Relaxed structures from a DFT study of gaseous Mo(CO)5; name: pentacarbonylmolybdenum

They can include metastable forms and fragments. An ion may have rearranged or come apart. Learned potentials proposed many of the starting structures.

The neutral form of Mo(CO)5 (5 C, 1 Mo and 5 O atoms, singlet), relaxed in ωB97X-D3(BJ):
11
pbc="F F F"
Mo 0.249 -0.112 0.46
C 1.977 0.656 -0.344
O 2.894 1.099 -0.852
C -0.646 0.289 -1.205
O -1.178 0.525 -2.195
C -1.528 -0.855 1.178
O -2.543 -1.247 1.508
C -0.271 1.763 1.123
O -0.594 2.812 1.421
C 0.712 -1.963 -0.304
O 0.928 -2.967 -0.792

The cation of Mo(CO)5 (5 C, 1 Mo and 5 O atoms, charge +1, doublet), relaxed in ωB97X-D3(BJ):
11
pbc="F F F"
Mo -0.31 0.057 0.36
C -1.348 1.611 -0.641
O -1.868 2.445 -1.185
C 0.938 1.604 1.049
O 1.621 2.438 1.37
C 1.026 -0.186 -1.121
O 1.785 -0.323 -1.946
C -1.582 -1.486 -0.344
O -2.226 -2.322 -0.731
C 0.705 -1.495 1.352
O 1.259 -2.344 1.839

The anion of Mo(CO)5 (5 C, 1 Mo and 5 O atoms, charge -1, doublet), relaxed in ωB97X-D3(BJ):
11
pbc="F F F"
Mo -0.174 0.132 0.245
C 0.079 -1.458 1.482
O 0.235 -2.371 2.171
C -0.587 1.837 -0.775
O -0.812 2.799 -1.373
C 0.858 -0.646 -1.191
O 1.479 -1.115 -2.054
C -1.93 -0.657 -0.399
O -2.92 -1.111 -0.783
C 1.426 1.04 1.102
O 2.348 1.55 1.575
